Relaxed point defects in Pt5AlHf (P4/mmm)

Each is one defect in a periodic cell, named by the atoms that it adds and removes. Nearby atoms may have rearranged, and its site needn't be the most stable one. Unless it was free, the lattice is the bulk crystal's, which may come from another functional.

One Hf vacancy (Al8Hf7Pt40), relaxed in r2SCAN:
55
Lattice="0 -7.9877 7.0785 -7.9877 0 7.0785 -15.9754 -15.9754 14.157" pbc="T T T"
Pt -1.998 -3.999 5.064
Pt -3.999 -1.998 5.064
Hf -5.991 -5.991 7.079
Pt -7.983 -9.984 9.093
Pt -3.999 -9.984 9.093
Pt -9.984 -7.983 9.093
Pt -5.991 -7.984 9.084
Pt -7.984 -5.991 9.084
Pt -9.984 -3.999 9.093
Al -11.996 -11.996 10.634
Al -7.974 -7.974 10.634
Pt -9.984 -11.987 12.142
Pt -11.987 -9.984 12.142
Pt -7.983 -9.985 12.142
Pt -9.985 -7.983 12.142
Pt -5.991 -11.985 12.151
Pt -5.991 -7.951 12.181
Pt -11.985 -5.991 12.151
Pt -7.951 -5.991 12.181
Pt -15.965 -15.965 14.157
Pt -11.992 -15.965 14.157
Hf -10.008 -13.978 14.157
Pt -15.965 -11.992 14.157
Pt -11.992 -11.992 14.157
Pt -7.991 -11.978 14.157
Hf -13.978 -10.008 14.157
Hf -9.985 -9.985 14.157
Pt -11.978 -7.991 14.157
Pt -13.978 -15.939 16.133
Pt -15.939 -13.978 16.133
Pt -12.018 -13.978 16.133
Pt -13.978 -12.018 16.133
Pt -15.97 -17.973 16.172
Pt -11.987 -17.973 16.172
Pt -17.973 -15.97 16.172
Pt -17.973 -11.987 16.172
Al -15.961 -19.983 17.712
Al -19.983 -15.961 17.712
Al -15.961 -15.961 17.68
Al -11.996 -15.961 17.68
Al -15.961 -11.996 17.68
Al -11.996 -11.996 17.68
Pt -15.97 -17.972 19.221
Pt -17.972 -15.97 19.221
Pt -13.978 -15.972 19.23
Pt -15.972 -13.978 19.23
Pt -13.978 -20.006 19.259
Pt -20.006 -13.978 19.259
Hf -17.949 -21.966 21.236
Pt -19.966 -19.966 21.236
Hf -17.972 -17.972 21.236
Hf -21.966 -17.949 21.236
Pt -15.979 -15.979 21.236
Pt -19.973 -21.966 23.241
Pt -21.966 -19.973 23.241

One Pt vacancy (Al8Hf8Pt39), relaxed in r2SCAN:
55
Lattice="0 -7.9877 7.0785 -7.9877 0 7.0785 -15.9754 -15.9754 14.157" pbc="T T T"
Al -3.994 -3.994 3.539
Al 0 -3.994 3.539
Al -3.994 0 3.539
Pt -1.994 -4.003 5.072
Pt -4.003 -1.994 5.072
Pt -7.988 -7.988 7.079
Pt -3.975 -7.988 7.079
Hf -5.986 -5.986 7.079
Hf -1.966 -6.022 7.079
Pt -7.988 -3.975 7.079
Pt -3.994 -3.994 7.079
Hf -6.022 -1.966 7.079
Pt -7.988 -9.985 9.076
Pt -3.985 -9.982 9.085
Pt -9.985 -7.988 9.076
Pt -5.99 -7.988 9.076
Pt -7.988 -5.99 9.076
Pt -9.982 -3.985 9.085
Al -11.982 -11.982 10.618
Al -7.988 -11.982 10.618
Al -11.982 -7.988 10.618
Al -7.988 -7.988 10.618
Pt -9.982 -11.973 12.15
Pt -5.994 -11.973 12.15
Pt -11.973 -9.982 12.15
Pt -7.988 -9.962 12.174
Pt -9.962 -7.988 12.174
Pt -6.013 -7.988 12.174
Pt -11.973 -5.994 12.15
Pt -7.988 -6.013 12.174
Pt -12 -15.975 14.157
Hf -14.009 -14.009 14.157
Hf -9.989 -13.974 14.157
Pt -15.975 -12 14.157
Pt -11.982 -11.982 14.157
Hf -13.974 -9.989 14.157
Hf -9.954 -9.954 14.157
Pt -15.975 -17.95 16.14
Pt -17.95 -15.975 16.14
Pt -14.001 -15.975 16.14
Pt -15.975 -14.001 16.14
Pt -11.99 -17.969 16.164
Pt -11.99 -13.982 16.164
Pt -17.969 -11.99 16.164
Pt -13.982 -11.99 16.164
Al -15.975 -15.975 17.696
Pt -13.982 -19.978 19.229
Pt -15.975 -17.973 19.238
Pt -17.973 -15.975 19.238
Pt -13.978 -15.975 19.238
Pt -19.978 -13.982 19.229
Pt -15.975 -13.978 19.238
Hf -17.977 -17.977 21.236
Pt -19.961 -21.969 23.242
Pt -21.969 -19.961 23.242

One Al vacancy (Al7Hf8Pt40), relaxed in r2SCAN:
55
Lattice="0 -7.9877 7.0785 -7.9877 0 7.0785 -15.9754 -15.9754 14.157" pbc="T T T"
Al -3.994 -3.994 3.539
Pt -1.994 -3.994 5.069
Pt -3.994 -1.994 5.069
Hf -6 -6 7.045
Pt -3.994 -7.988 7.079
Pt -7.988 -3.994 7.079
Pt -3.994 -3.994 7.079
Pt -7.988 -9.987 9.081
Pt -3.994 -9.982 9.088
Pt -9.987 -7.988 9.081
Pt -5.989 -7.988 9.081
Pt -7.988 -5.989 9.081
Pt -9.982 -3.994 9.088
Al -11.982 -11.982 10.618
Al -7.988 -7.988 10.618
Pt -9.982 -11.981 12.148
Pt -5.993 -11.981 12.148
Pt -11.981 -9.982 12.148
Pt -11.981 -5.993 12.148
Pt -7.988 -9.987 12.154
Pt -9.987 -7.988 12.154
Pt -5.989 -7.988 12.154
Pt -7.988 -5.989 12.154
Hf -9.975 -13.988 14.124
Hf -13.988 -9.975 14.124
Pt -15.975 -15.975 14.17
Pt -11.982 -15.975 14.157
Hf -13.988 -13.988 14.19
Pt -15.975 -11.982 14.157
Pt -11.982 -11.982 14.157
Hf -9.975 -9.975 14.19
Pt -11.981 -17.97 16.166
Pt -15.975 -17.918 16.213
Pt -17.918 -15.975 16.213
Pt -14.033 -15.975 16.213
Pt -15.975 -14.033 16.213
Pt -11.981 -13.981 16.166
Pt -17.97 -11.981 16.166
Pt -13.981 -11.981 16.166
Al -15.975 -19.95 17.696
Al -19.95 -15.975 17.696
Al -12.001 -15.975 17.696
Al -15.975 -12.001 17.696
Pt -13.981 -19.97 19.226
Pt -15.975 -17.918 19.18
Pt -17.918 -15.975 19.18
Pt -14.033 -15.975 19.18
Pt -19.97 -13.981 19.226
Pt -15.975 -14.033 19.18
Hf -17.963 -17.963 21.203
Pt -15.975 -15.975 21.222
Hf -17.963 -21.976 21.269
Hf -21.976 -17.963 21.269
Pt -19.97 -21.969 23.245
Pt -21.969 -19.97 23.245
